Relaxed point defects in ZnMoO4 (P-1)

Each is one defect in a periodic cell, named by the atoms that it adds and removes. Nearby atoms may have rearranged, and its site needn't be the most stable one. Unless it was free, the lattice is the bulk crystal's, which may come from another functional.

One interstitial Mo atom (Mo13O48Zn12, charge +5, atomic moments summing to 0.9 μB), loosely relaxed in r2SCAN:
73
Lattice="-5.1471 -8.2396 -0.0003 -4.1528 1.6767 -9.1001 8.7619 -8.0463 -0.0199" pbc="T T T"
O -6.904 -4.404 -8.618
O 0.254 -10.253 -8.507
O 0.164 -7.651 -8.513
Zn -4.83 -4.526 -8.537
Zn -2.971 -12.118 -8.37
O -0.253 -4.56 -8.381
O -7.054 -7.454 -8.308
O -1.739 -1.986 -8.238
O -1.072 -12.658 -7.841
Mo 0.543 -11.922 -7.65
Mo 1.568 -9.106 -7.562
O -3.039 -4.424 -7.574
Mo 0.363 -6.168 -7.506
Mo -1.516 -3.504 -7.494
O 3.375 -9.713 -7.168
O -3.688 -10.787 -7.095
O -5.139 -5.924 -7.02
Mo -6.687 -6.785 -6.769
O 1.78 -5.409 -6.759
O -3.179 -8.049 -6.485
O 1.299 -7.832 -6.398
Zn -3.221 -6.138 -6.411
O -0.958 -6.105 -6.363
O 0.94 -13.329 -6.256
O 1.102 -10.636 -6.318
O 4.749 -7.324 -6.265
Zn 3.643 -5.713 -6.295
Mo -3.241 -9.66 -5.817
O -1.074 -3.322 -5.794
Mo 4.24 -8.946 -5.719
O -6.396 -8.055 -5.64
O -1.64 -10.074 -5.237
O -3.166 -1.791 -5.113
O -3.132 -5.243 -4.677
Zn 0.168 -10.127 -4.627
O 3.077 -8.794 -4.457
O 3.789 -5.066 -4.481
Zn -1.267 -1.674 -4.494
O -4.41 -9.669 -4.418
Zn -1.069 -4.911 -4.341
Zn 0.745 -13.273 -4.222
O 2.766 -13.269 -4.204
O 0.908 -4.851 -4.02
Mo -4.437 -5.327 -3.405
O 0.558 -11.543 -3.319
O 0.466 -8.833 -3.2
O -1.285 -6.529 -3.182
Mo 2.443 -5.062 -3.221
O 5.716 -6.501 -2.958
O -1.321 -3.347 -3.013
Zn -4.326 -8.78 -2.591
Zn 2.48 -8.47 -2.603
O -4.385 -6.859 -2.553
O -1.348 -0.717 -2.569
O 4.531 -12.062 -2.283
Mo -0.895 -7.97 -2.323
O 2.441 -6.591 -2.339
O -2.37 -8.978 -2.181
O 4.565 -8.911 -2.139
O 2.706 -3.79 -2.066
Mo 5.981 -7.872 -1.949
Mo 0.876 -11.174 -1.565
O 2.282 -10.052 -1.418
Mo -0.879 -3.087 -1.321
O 0.571 -2.065 -1.228
Zn 4.173 -10.616 -1.088
O 1.352 -12.667 -0.824
O -0.496 -10.491 -0.764
O -0.286 -7.549 -0.758
Zn -2.547 -10.524 -0.701
O -0.46 -4.605 -0.632
O 6.458 -10.499 -0.322
O 6.077 -7.359 -0.236

O in place of one Zn atom (Mo12O49Zn11, charge +2), loosely relaxed in r2SCAN:
72
Lattice="-5.1471 -8.2396 -0.0003 -4.1528 1.6767 -9.1001 8.7619 -8.0463 -0.0199" pbc="T T T"
O -1.25 -2.264 -8.576
O 0.195 -10.064 -8.43
O -6.96 -7.585 -8.382
O -6.904 -4.326 -8.417
Zn -4.864 -4.223 -8.355
O -0.105 -7.348 -8.346
Zn 2.234 -4.012 -8.277
O -1.006 -12.544 -7.995
O 0.302 -4.638 -7.83
O -2.759 -4.518 -7.823
Mo 0.454 -11.617 -7.687
Mo -1.224 -3.643 -7.554
O 3.355 -7.895 -7.054
O -5.047 -5.767 -7.027
Mo -6.524 -6.838 -6.878
Mo 0.313 -6.65 -6.857
O 2.251 -5.92 -6.913
O -3.165 -10.831 -6.808
O -4.953 -2.688 -6.746
O 3.399 -6.568 -6.604
O -3.165 -7.983 -6.542
Zn -3.202 -6.046 -6.455
O 0.837 -13.99 -6.261
O -1.184 -5.969 -6.137
O 0.742 -11.283 -5.916
O 0.746 -7.992 -5.857
O -1.216 -3.109 -5.861
Mo 3.872 -9.332 -5.787
O -6.127 -8.123 -5.777
Mo -3.011 -9.509 -5.674
O -3.318 -1.12 -5.093
O -1.442 -9.53 -4.898
Zn 0.516 -9.784 -4.69
O -3.223 -5.101 -4.671
Zn -1.207 -1.542 -4.66
O 0.898 -5.078 -4.551
Zn 0.656 -13.005 -4.528
O 2.718 -9.412 -4.458
O 3.751 -4.824 -4.538
O -4.27 -9.604 -4.374
Zn -1.134 -4.882 -4.338
O 2.695 -13.084 -4.246
Mo 2.355 -5.032 -3.499
Mo -4.534 -5.166 -3.412
O 0.589 -11.469 -3.231
O -1.236 -6.537 -3.203
O 5.68 -6.402 -3.234
O -1.197 -3.333 -3.14
O 0.569 -8.795 -2.939
O -1.333 -0.621 -2.875
Zn -4.378 -8.64 -2.574
O -4.465 -6.718 -2.577
O 2.484 -6.584 -2.645
Zn 2.568 -8.498 -2.549
O 4.421 -11.902 -2.291
O 2.295 -3.724 -2.327
Mo -0.901 -7.924 -2.223
Mo 6.007 -7.751 -2.211
O -2.425 -8.864 -2.134
O 4.494 -8.76 -2.127
Mo 0.862 -11.086 -1.5
Mo -0.927 -2.936 -1.412
O 2.352 -10.07 -1.293
O 0.508 -1.865 -1.209
Zn 4.359 -10.462 -0.861
O -0.563 -10.3 -0.858
Zn -2.609 -10.583 -0.825
O 6.391 -10.245 -0.761
O 1.095 -12.58 -0.651
O -0.433 -7.317 -0.682
O 6.392 -7.16 -0.636
O -0.566 -4.39 -0.527

O in place of one Zn atom (Mo12O49Zn11, charge -2), loosely relaxed in r2SCAN:
72
Lattice="-5.1471 -8.2396 -0.0003 -4.1528 1.6767 -9.1001 8.7619 -8.0463 -0.0199" pbc="T T T"
O -7.016 -7.368 -8.509
O -0.026 -7.258 -8.494
O 0.123 -10.07 -8.432
O -6.948 -4.313 -8.416
O 0.004 -4.034 -8.433
O -1.835 -1.916 -8.32
Zn -4.922 -4.151 -8.214
Zn 2.125 -4.111 -8.225
O -1.036 -12.549 -7.975
O -2.842 -4.506 -7.855
Mo 0.403 -11.619 -7.673
Mo -1.411 -3.436 -7.612
O 3.611 -8.763 -7.484
O -5.013 -5.881 -7.015
O 1.762 -5.645 -6.963
Mo -6.548 -6.836 -6.924
Mo 0.386 -6.703 -6.901
O -3.181 -10.796 -6.813
O -3.021 -7.953 -6.484
Zn -3.106 -5.999 -6.488
O -4.939 -3.076 -6.499
O 3.96 -7.73 -6.449
O 0.915 -13.941 -6.221
O -1.066 -5.793 -6.238
O 0.668 -11.288 -5.902
O -6.186 -8.233 -5.939
O 0.725 -8.072 -5.864
O -1.073 -3.129 -5.864
Mo 3.942 -9.529 -5.754
Mo -2.99 -9.512 -5.653
O -3.255 -1.498 -4.949
O -1.453 -9.645 -4.839
Zn 0.582 -9.72 -4.729
O -3.207 -5.068 -4.681
Zn -1.257 -1.548 -4.687
Zn 0.618 -12.948 -4.524
O 2.659 -9.502 -4.465
O 3.739 -4.75 -4.491
O -4.28 -9.566 -4.381
Zn -1.072 -4.786 -4.445
O 2.714 -13.048 -4.173
O 0.914 -4.816 -4.219
Mo -4.49 -5.12 -3.401
Mo 2.436 -4.99 -3.356
O -1.254 -6.47 -3.281
O 5.674 -6.364 -3.273
O 0.592 -11.469 -3.133
O -1.256 -3.318 -3.098
O 0.508 -8.736 -2.914
O -1.295 -0.537 -2.934
Zn 2.586 -8.541 -2.683
Zn -4.367 -8.617 -2.593
O -4.4 -6.684 -2.574
O 2.503 -6.616 -2.629
O 4.465 -11.869 -2.262
Mo 6.003 -7.732 -2.268
O -2.399 -8.835 -2.16
O 4.521 -8.746 -2.236
Mo -0.918 -7.825 -2.247
O 2.545 -3.773 -2.08
Mo 0.897 -11.101 -1.425
Mo -0.952 -2.904 -1.389
O 2.347 -10.022 -1.298
O 0.517 -1.862 -1.286
Zn -2.6 -10.501 -0.764
Zn 4.338 -10.389 -0.803
O 6.367 -10.158 -0.815
O -0.53 -10.387 -0.684
O -0.504 -7.206 -0.694
O 6.373 -7.134 -0.697
O 1.289 -12.568 -0.593
O -0.637 -4.373 -0.513

O in place of one Zn atom (Mo12O49Zn11, charge -4), loosely relaxed in r2SCAN:
72
Lattice="-5.1471 -8.2396 -0.0003 -4.1528 1.6767 -9.1001 8.7619 -8.0463 -0.0199" pbc="T T T"
O 0.365 -10.229 -8.862
O -6.894 -7.432 -8.535
O 0.044 -4.02 -8.479
O 0.08 -7.451 -8.398
O -6.862 -4.563 -8.365
Zn -4.855 -4.173 -8.285
Zn 2.153 -4.117 -8.287
O -1.835 -1.936 -8.337
O -1.02 -12.512 -7.986
O -2.806 -4.535 -7.91
Mo 0.493 -11.645 -7.841
Mo -1.386 -3.456 -7.656
Mo -6.527 -6.793 -6.968
O -4.967 -5.878 -7.006
O 1.842 -5.692 -7.034
O -3.167 -10.814 -6.859
Mo 0.47 -6.756 -6.853
O 3.842 -8.241 -6.781
O -4.821 -2.981 -6.658
Zn -3.052 -6.05 -6.567
O -2.988 -7.996 -6.532
O 0.793 -14.053 -6.293
O -1.028 -5.805 -6.341
O 0.756 -11.07 -6.201
O -6.157 -8.183 -5.981
O -1.08 -3.117 -5.904
Mo 3.997 -9.555 -5.705
Mo -2.932 -9.55 -5.685
O 0.764 -8.052 -5.726
O -1.381 -9.65 -4.922
Zn 4.755 -5.739 -4.831
O -3.124 -5.114 -4.77
O -3.201 -1.395 -4.833
Zn -1.207 -1.51 -4.745
Zn 0.651 -9.935 -4.627
Zn -1.092 -4.814 -4.502
O 2.849 -13.265 -4.382
O -4.227 -9.558 -4.411
O 2.694 -9.587 -4.439
O 0.843 -4.85 -4.426
O -1.56 -12.528 -4.333
O 3.236 -6.692 -4.143
Mo -4.448 -5.164 -3.507
Mo 2.242 -5.081 -3.374
O 5.842 -6.476 -3.256
O -1.227 -6.45 -3.274
O 0.777 -11.445 -3.214
O -1.193 -3.356 -3.12
Zn 2.609 -8.119 -2.968
O 0.528 -8.784 -2.913
O -1.203 -0.633 -2.935
Zn -4.283 -8.597 -2.604
O 4.375 -11.773 -2.522
O -4.314 -6.666 -2.539
Mo -0.825 -7.801 -2.253
O -2.315 -8.822 -2.214
O 4.441 -8.644 -2.173
Mo 6.066 -7.85 -2.241
O 1.757 -6.456 -2.231
O 2.216 -3.795 -2.1
Mo 0.958 -11.161 -1.494
Mo -0.924 -2.837 -1.446
O 2.314 -10.044 -1.197
O 0.527 -1.789 -1.236
Zn 4.281 -10.342 -0.958
Zn -2.547 -10.574 -0.867
O 6.371 -10.047 -0.947
O -0.544 -10.543 -0.773
O 1.346 -12.68 -0.709
O 6.468 -7.211 -0.696
O -0.506 -7.257 -0.645
O -0.722 -4.262 -0.468

O in place of one Zn atom (Mo12O49Zn11, charge +1, atomic moments summing to 0.9 μB), loosely relaxed in r2SCAN:
72
Lattice="-5.1471 -8.2396 -0.0003 -4.1528 1.6767 -9.1001 8.7619 -8.0463 -0.0199" pbc="T T T"
O -1.226 -2.284 -8.579
O 0.149 -10.039 -8.428
O -6.955 -7.612 -8.397
O -6.92 -4.288 -8.445
Zn -4.896 -4.242 -8.371
Zn -2.903 -12.217 -8.3
O -0.101 -7.332 -8.334
O -1.009 -12.53 -7.983
O 0.327 -4.654 -7.79
O -2.74 -4.528 -7.827
Mo 0.443 -11.591 -7.696
Mo -1.211 -3.657 -7.545
O 3.374 -7.929 -7.054
O -5.063 -5.776 -7.026
Mo -6.519 -6.87 -6.885
O 2.328 -5.948 -6.903
O -3.196 -10.831 -6.806
Mo 0.308 -6.636 -6.843
O -4.933 -2.73 -6.718
O 3.434 -6.609 -6.605
O -3.172 -7.986 -6.541
Zn -3.221 -6.041 -6.453
O 0.844 -14.052 -6.262
O -1.197 -6.003 -6.122
O 0.749 -11.282 -5.931
O 0.77 -7.976 -5.856
O -1.222 -3.115 -5.853
Mo 3.886 -9.372 -5.768
O -6.124 -8.168 -5.792
Mo -3.023 -9.509 -5.675
O -3.312 -1.167 -5.06
O -1.45 -9.541 -4.914
Zn 0.508 -9.793 -4.692
O -3.223 -5.087 -4.673
Zn 0.642 -13.004 -4.553
O 0.897 -5.087 -4.602
Zn -1.187 -1.549 -4.636
O 2.724 -9.439 -4.453
O 3.739 -4.804 -4.546
O -4.268 -9.606 -4.359
O 2.697 -13.066 -4.257
Zn -1.13 -4.884 -4.332
Mo 2.341 -5.017 -3.524
Mo -4.539 -5.155 -3.419
O 0.603 -11.457 -3.23
O -1.253 -6.513 -3.184
O 5.695 -6.386 -3.229
O -1.192 -3.337 -3.129
O 0.548 -8.757 -2.961
O -1.336 -0.616 -2.86
O 2.493 -6.565 -2.671
Zn -4.378 -8.629 -2.563
O -4.486 -6.705 -2.578
Zn 2.563 -8.484 -2.55
O 4.415 -11.886 -2.3
O 2.259 -3.714 -2.343
Mo -0.906 -7.915 -2.226
Mo 6.006 -7.738 -2.203
O -2.432 -8.852 -2.142
O 4.507 -8.744 -2.134
Mo 0.863 -11.065 -1.514
Mo -0.922 -2.935 -1.399
O 2.343 -10.042 -1.287
O 0.496 -1.849 -1.195
Zn 4.347 -10.455 -0.864
O -0.573 -10.287 -0.878
Zn -2.608 -10.584 -0.842
O 1.097 -12.551 -0.651
O 6.393 -10.267 -0.739
O -0.429 -7.321 -0.679
O 6.383 -7.154 -0.618
O -0.536 -4.38 -0.504

O in place of one Zn atom (Mo12O49Zn11, charge -1, atomic moments summing to 0.8 μB), loosely relaxed in r2SCAN:
72
Lattice="-5.1471 -8.2396 -0.0003 -4.1528 1.6767 -9.1001 8.7619 -8.0463 -0.0199" pbc="T T T"
O -6.983 -7.385 -8.5
O -0.05 -7.293 -8.491
O 0.21 -10.103 -8.442
O -6.925 -4.394 -8.37
O -0.018 -4.054 -8.43
Zn -4.9 -4.211 -8.29
O -1.862 -1.917 -8.338
Zn 2.113 -4.126 -8.232
O -1.047 -12.548 -7.97
O -2.865 -4.501 -7.831
Mo 0.42 -11.655 -7.669
Mo -1.428 -3.429 -7.623
O 3.741 -8.219 -7.274
O -5.009 -5.835 -6.978
O 1.746 -5.691 -6.99
Mo -6.525 -6.828 -6.923
Mo 0.377 -6.758 -6.898
O -3.21 -10.819 -6.831
O -5.009 -2.868 -6.62
O -3.053 -7.976 -6.527
Zn -3.096 -6.025 -6.485
O 0.878 -14.014 -6.22
O 3.872 -7.407 -6.197
O -1.069 -5.862 -6.21
O 0.698 -11.317 -5.9
O -6.186 -8.235 -5.942
O 0.811 -8.147 -5.907
O -1.097 -3.133 -5.871
Mo -3.005 -9.526 -5.686
Mo 3.928 -9.474 -5.7
O -3.262 -1.46 -4.982
O -1.464 -9.647 -4.879
Zn 0.534 -9.768 -4.711
O -3.221 -5.051 -4.697
Zn -1.182 -1.555 -4.694
Zn 0.614 -12.978 -4.521
Zn -1.074 -4.803 -4.457
O 3.734 -4.787 -4.516
O -4.275 -9.575 -4.389
O 2.71 -9.509 -4.415
O 2.71 -13.043 -4.21
O 0.911 -4.845 -4.236
Mo -4.502 -5.125 -3.418
Mo 2.432 -4.995 -3.369
O -1.266 -6.489 -3.293
O 5.683 -6.4 -3.288
O 0.585 -11.464 -3.161
O -1.272 -3.345 -3.11
O 0.522 -8.744 -2.944
O -1.303 -0.588 -2.93
Zn -4.361 -8.622 -2.597
Zn 2.571 -8.522 -2.573
O -4.421 -6.693 -2.597
O 2.511 -6.611 -2.617
O 4.45 -11.868 -2.285
Mo -0.914 -7.844 -2.271
Mo 6.007 -7.755 -2.263
O -2.398 -8.847 -2.172
O 4.527 -8.776 -2.229
O 2.54 -3.754 -2.119
Mo 0.885 -11.117 -1.44
Mo -0.949 -2.913 -1.41
O 2.342 -10.049 -1.285
O 0.513 -1.864 -1.28
Zn -2.595 -10.506 -0.782
Zn 4.35 -10.417 -0.811
O 6.398 -10.17 -0.765
O -0.537 -10.387 -0.707
O -0.476 -7.23 -0.718
O 6.383 -7.15 -0.698
O 1.253 -12.592 -0.619
O -0.619 -4.343 -0.472

O in place of one Zn atom (Mo12O49Zn11, charge -3, atomic moments summing to 0.9 μB), loosely relaxed in r2SCAN:
72
Lattice="-5.1471 -8.2396 -0.0003 -4.1528 1.6767 -9.1001 8.7619 -8.0463 -0.0199" pbc="T T T"
O 0.365 -10.236 -8.846
O -6.918 -7.409 -8.539
O 0.05 -4.02 -8.491
O 0.05 -7.446 -8.428
O -1.83 -1.935 -8.377
O -6.86 -4.57 -8.346
Zn -4.865 -4.155 -8.279
Zn 2.155 -4.103 -8.284
O -1.028 -12.513 -7.986
O -2.805 -4.522 -7.927
Mo 0.486 -11.654 -7.826
Mo -1.381 -3.449 -7.673
Mo -6.526 -6.759 -6.985
O -4.952 -5.872 -7.034
O 1.816 -5.692 -7.021
O -3.177 -10.814 -6.871
Mo 0.447 -6.762 -6.878
O 3.892 -8.175 -6.681
O -4.842 -2.932 -6.66
O -2.945 -7.989 -6.552
Zn -3.047 -6.043 -6.579
O 0.795 -14.001 -6.315
O -1.022 -5.786 -6.339
O 0.747 -11.07 -6.188
O -6.184 -8.142 -5.981
O -1.076 -3.107 -5.92
Mo -2.938 -9.543 -5.706
Mo 4.005 -9.539 -5.665
O 0.744 -8.055 -5.744
O -1.411 -9.698 -4.897
Zn 4.911 -5.749 -4.762
O -3.151 -5.096 -4.789
Zn -1.201 -1.49 -4.777
O -3.195 -1.421 -4.792
Zn 0.631 -9.903 -4.649
Zn -1.132 -4.808 -4.517
O 3.578 -4.448 -4.468
O 2.823 -13.233 -4.385
O -4.248 -9.546 -4.448
O 2.686 -9.54 -4.397
O 0.818 -4.885 -4.267
O 3.273 -6.673 -4.044
Mo -4.466 -5.156 -3.518
O -1.281 -6.489 -3.327
O 5.909 -6.532 -3.287
Mo 2.264 -5.13 -3.317
O 0.67 -11.442 -3.216
O -1.229 -3.393 -3.112
O 0.488 -8.755 -2.93
O -1.179 -0.684 -2.917
Zn 2.573 -8.278 -2.809
Zn -4.303 -8.605 -2.625
O -4.33 -6.67 -2.572
O 4.372 -11.776 -2.515
Mo -0.897 -7.816 -2.274
O -2.363 -8.866 -2.2
O 4.465 -8.63 -2.174
Mo 6.102 -7.887 -2.218
O 1.892 -6.533 -2.173
O 2.422 -3.828 -2.123
Mo 0.948 -11.117 -1.517
Mo -0.954 -2.842 -1.456
O 2.329 -9.966 -1.337
O 0.559 -1.877 -1.286
Zn 4.281 -10.375 -0.954
O 6.363 -10.002 -0.949
Zn -2.543 -10.541 -0.835
O -0.52 -10.488 -0.751
O 1.368 -12.609 -0.708
O -0.532 -7.203 -0.702
O 6.482 -7.184 -0.698
O -0.757 -4.258 -0.466

O in place of one Mo atom (Mo11O49Zn12, charge +2, atomic moments summing to 1.7 μB), loosely relaxed in r2SCAN:
72
Lattice="-5.1471 -8.2396 -0.0003 -4.1528 1.6767 -9.1001 8.7619 -8.0463 -0.0199" pbc="T T T"
O -7.037 -7.357 -8.56
O 0.088 -7.37 -8.523
O -1.821 -2.027 -8.496
O 0.071 -10.235 -8.406
O -0.028 -4.25 -8.412
O -6.982 -4.433 -8.335
Zn -4.907 -4.198 -8.292
Zn 2.009 -4.072 -8.198
O -1.12 -12.739 -7.773
O -2.883 -4.561 -7.832
Mo -1.43 -3.505 -7.676
Mo 0.381 -11.744 -7.617
Mo -6.581 -6.851 -6.973
O -5.075 -5.877 -6.985
Mo 0.393 -6.783 -6.911
O 1.865 -5.75 -6.873
O -4.997 -2.805 -6.857
O -3.236 -10.846 -6.821
O 3.818 -7.997 -6.651
Zn 3.833 -6.085 -6.572
O -3.009 -7.997 -6.545
Zn -3.135 -6.068 -6.503
O 0.752 -14.046 -6.235
O -1.016 -5.875 -6.21
O -6.239 -8.279 -6.062
O 0.699 -11.36 -5.887
O 0.7 -8.155 -5.913
O -1.078 -3.17 -5.937
Mo 3.924 -9.522 -5.763
Mo -3.015 -9.535 -5.687
O -1.479 -9.696 -4.873
O -3.306 -1.531 -4.923
Zn -1.28 -1.549 -4.767
Zn 0.506 -9.766 -4.693
O -3.255 -5.097 -4.709
Zn 0.837 -12.9 -4.509
O 2.622 -9.624 -4.498
O 3.938 -5.465 -4.502
Zn -1.192 -4.744 -4.5
O -4.332 -9.517 -4.432
O 2.725 -13.187 -4.105
O 4.181 -6.514 -3.692
O -1.188 -6.404 -3.351
Mo -4.454 -5.14 -3.356
O -1.551 -3.174 -3.298
O 0.517 -11.456 -3.177
O 5.472 -6.456 -3.235
O 0.549 -4.081 -3.027
O -1.345 -0.326 -3.045
O 0.618 -8.614 -2.937
O 1.829 -4.619 -2.764
Zn 2.531 -8.894 -2.682
Zn -4.268 -8.566 -2.692
O -4.268 -6.654 -2.48
O 4.486 -11.832 -2.266
Mo -0.874 -7.752 -2.306
O -2.313 -8.814 -2.227
O 4.337 -8.597 -2.19
O 2.691 -3.783 -2.225
Mo 6.065 -8.257 -1.903
Mo -0.827 -2.98 -1.677
Mo 0.803 -11.233 -1.426
O 0.529 -1.852 -1.395
O 2.283 -10.201 -1.218
O 6.444 -9.948 -1.069
Zn -2.61 -10.469 -0.789
O 1.162 -12.737 -0.665
Zn 4.223 -10.578 -0.725
O -0.592 -10.479 -0.693
O 6.435 -7.159 -0.659
O -0.513 -7.134 -0.74
O -0.862 -4.309 -0.604

O in place of one Mo atom (Mo11O49Zn12, charge +4), loosely relaxed in r2SCAN:
72
Lattice="-5.1471 -8.2396 -0.0003 -4.1528 1.6767 -9.1001 8.7619 -8.0463 -0.0199" pbc="T T T"
O 0.027 -7.34 -8.619
O -7.17 -7.272 -8.497
O -1.846 -2.006 -8.523
O 0.015 -10.227 -8.394
O -0.068 -4.246 -8.393
O -6.986 -4.389 -8.274
Zn -4.919 -4.205 -8.273
Zn 1.967 -4.036 -8.186
O -1.133 -12.739 -7.84
O -2.908 -4.568 -7.849
Mo -1.476 -3.492 -7.687
Mo 0.344 -11.715 -7.603
Mo 0.35 -6.764 -7.002
O -5.127 -5.876 -6.952
O 1.854 -5.767 -6.973
Mo -6.662 -6.785 -6.919
Zn 3.812 -6.155 -6.865
O -3.222 -10.882 -6.766
O -4.967 -2.805 -6.844
O -3.11 -8.022 -6.64
O 3.959 -8.003 -6.595
Zn -3.169 -6.103 -6.569
O 0.683 -13.912 -6.161
O -1.067 -5.91 -6.245
O -6.367 -8.217 -6.012
O 0.693 -8.135 -6.023
O 0.629 -11.243 -5.887
O -1.157 -3.179 -5.933
Mo -3.062 -9.511 -5.703
Mo 3.949 -9.55 -5.725
O -1.541 -9.565 -4.851
O -3.319 -1.635 -4.817
Zn -1.292 -1.545 -4.797
Zn 0.439 -9.635 -4.729
O -3.303 -5.158 -4.722
Zn 0.979 -12.659 -4.552
O 3.972 -5.558 -4.551
Zn -1.33 -4.809 -4.571
O 2.591 -9.611 -4.519
O -4.401 -9.497 -4.458
O 2.74 -13.092 -3.984
O 4.338 -6.533 -3.819
O 1.294 -4.182 -3.382
O -1.201 -6.352 -3.289
O 5.518 -6.373 -3.27
Mo -4.417 -5.156 -3.297
O -1.211 -3.343 -3.22
O 0.337 -11.469 -3.143
O -1.408 -0.437 -2.993
O 0.578 -8.587 -2.943
Zn 2.498 -8.882 -2.7
Zn -4.274 -8.599 -2.718
O 2.21 -4.774 -2.724
O -4.313 -6.692 -2.453
Mo -0.911 -7.739 -2.281
O 4.657 -11.862 -2.211
O -2.35 -8.821 -2.182
O 4.309 -8.498 -2.248
O 2.976 -4.058 -1.985
Mo 6.017 -8.31 -1.838
Mo -0.928 -2.943 -1.536
Mo 0.74 -11.211 -1.414
O 0.564 -1.984 -1.434
O 2.277 -10.244 -1.307
O 6.373 -9.973 -0.919
Zn 4.131 -10.633 -0.717
Zn -2.593 -10.366 -0.692
O -0.549 -7.165 -0.707
O 6.382 -7.107 -0.71
O 1.092 -12.701 -0.633
O -0.598 -10.408 -0.63
O -0.726 -4.362 -0.627

O in place of one Mo atom (Mo11O49Zn12, charge -2, atomic moments summing to 1.7 μB), loosely relaxed in r2SCAN:
72
Lattice="-5.1471 -8.2396 -0.0003 -4.1528 1.6767 -9.1001 8.7619 -8.0463 -0.0199" pbc="T T T"
O -6.982 -4.105 -8.657
O -1.776 -2.139 -8.469
O -0.219 -10.236 -8.433
O -0.003 -7.355 -8.407
Zn 2.096 -4.048 -8.392
O -7.011 -7.506 -8.254
O 0.057 -4.272 -8.339
Zn -5.034 -4.206 -8.234
O -1.189 -12.61 -8.01
O -2.808 -4.626 -7.87
Mo 0.439 -11.697 -7.632
Mo -1.389 -3.584 -7.601
O -3.334 -10.721 -6.969
O -6.848 -7.654 -6.934
Mo 0.382 -6.672 -6.855
O 1.871 -5.708 -6.938
O -4.716 -2.618 -6.779
O -5.092 -5.494 -6.72
O -5.907 -8.591 -6.568
O 3.811 -7.807 -6.617
Zn 3.893 -5.828 -6.599
O -2.91 -7.905 -6.522
Zn -3.231 -6.019 -6.467
O 0.496 -13.298 -6.355
O 1.115 -10.836 -6.204
O -1.051 -5.743 -6.212
O -1.18 -3.143 -5.851
Mo -2.998 -9.504 -5.775
Mo 4.027 -9.3 -5.716
O 0.666 -7.953 -5.723
O -1.469 -9.828 -5.003
Zn -1.191 -1.421 -4.878
O -3.179 -1.154 -4.872
Zn 0.58 -9.737 -4.743
O -3.208 -5.133 -4.617
O 3.561 -5.108 -4.608
Zn 0.832 -13.084 -4.536
O -4.276 -9.514 -4.475
O 2.765 -9.417 -4.422
Zn -1.154 -4.842 -4.38
O 0.813 -4.987 -4.084
O 2.747 -13.023 -3.945
O 0.504 -11.476 -3.367
O 5.631 -6.485 -3.375
Mo -4.427 -5.212 -3.267
Mo 2.378 -5.136 -3.31
O -1.298 -6.559 -3.131
O -1.284 -3.398 -3.032
O -1.257 -0.631 -2.976
O 0.484 -8.816 -2.899
Zn -4.371 -8.746 -2.589
Zn 2.626 -8.607 -2.605
O -4.382 -6.805 -2.508
Mo 6.011 -7.843 -2.35
O 2.477 -6.695 -2.446
O 2.638 -3.794 -2.203
O 4.64 -11.998 -2.129
O -2.433 -8.938 -2.083
O 4.578 -8.904 -2.145
Mo -0.934 -7.941 -2.146
Mo 0.834 -11.147 -1.627
O 2.35 -10.189 -1.395
Mo -0.904 -3.057 -1.339
O 0.54 -1.958 -1.222
O 1.098 -12.672 -0.867
O -0.528 -10.394 -0.813
O 6.393 -7.225 -0.798
Zn -2.575 -10.591 -0.706
Zn 4.357 -10.545 -0.662
O 6.453 -10.41 -0.578
O -0.522 -7.385 -0.567
O -0.442 -4.541 -0.561

O in place of one Mo atom (Mo11O49Zn12, charge -4), loosely relaxed in r2SCAN:
72
Lattice="-5.1471 -8.2396 -0.0003 -4.1528 1.6767 -9.1001 8.7619 -8.0463 -0.0199" pbc="T T T"
O -7.158 -4.012 -8.799
O -0.103 -7.25 -8.46
Zn 1.959 -3.979 -8.474
O -0.295 -10.057 -8.365
O -1.869 -2.263 -8.365
O -0.013 -4.315 -8.271
Zn -5.145 -4.188 -8.244
O -1.312 -12.466 -8.066
O -6.618 -7.809 -8.017
O -2.859 -4.777 -7.753
Mo 0.308 -11.611 -7.729
O -5.299 -7.951 -7.544
Mo -1.478 -3.698 -7.49
O -3.37 -10.604 -7.09
Mo 0.361 -6.689 -6.876
O 1.846 -5.704 -6.938
O -4.717 -2.39 -6.913
O 3.847 -7.638 -6.587
O -5.328 -5.14 -6.635
O 0.39 -13.249 -6.52
O -2.83 -7.764 -6.5
Zn -3.782 -6.136 -6.52
Zn 3.783 -5.67 -6.466
O 1.137 -10.891 -6.233
O -5.238 -8.681 -6.175
O -0.942 -5.744 -6.091
Mo -3.216 -9.392 -5.843
Mo 4.09 -9.166 -5.761
O 0.678 -8.055 -5.846
O -1.26 -3.213 -5.751
Zn 1.93 -12.858 -5.561
O -1.638 -9.739 -5.089
O -3.093 -1.094 -4.936
Zn 0.345 -9.783 -4.826
Zn -1.154 -1.471 -4.823
O 3.363 -5.016 -4.59
O 2.835 -9.369 -4.487
O -3.285 -5.215 -4.522
O -4.24 -9.752 -4.319
Zn -1.22 -4.9 -4.302
O 2.72 -12.97 -3.802
O 0.718 -4.978 -3.735
O 0.448 -11.333 -3.467
O 5.553 -6.596 -3.388
Mo 2.368 -5.107 -3.164
Mo -4.439 -5.261 -3.149
O 0.476 -8.672 -3.002
O -1.424 -6.566 -3.033
O -1.398 -3.403 -2.978
O -1.261 -0.666 -2.917
Zn 2.603 -8.608 -2.682
Zn -4.364 -8.83 -2.571
O -4.466 -6.874 -2.43
O 2.578 -6.702 -2.381
Mo 5.977 -7.87 -2.343
O 4.558 -8.984 -2.163
Mo -0.957 -7.965 -2.11
O 4.672 -12.071 -1.996
O -2.464 -8.943 -2.027
O 2.734 -3.796 -2.037
Mo 0.795 -11.137 -1.756
O 2.344 -10.225 -1.511
Mo -0.956 -3.07 -1.3
O 0.515 -2.017 -1.157
O 0.94 -12.691 -0.989
O -0.502 -10.253 -0.966
O 6.305 -7.204 -0.78
Zn 4.309 -10.456 -0.693
Zn -2.561 -10.596 -0.561
O -0.514 -4.586 -0.563
O 6.434 -10.407 -0.493
O -0.516 -7.38 -0.546
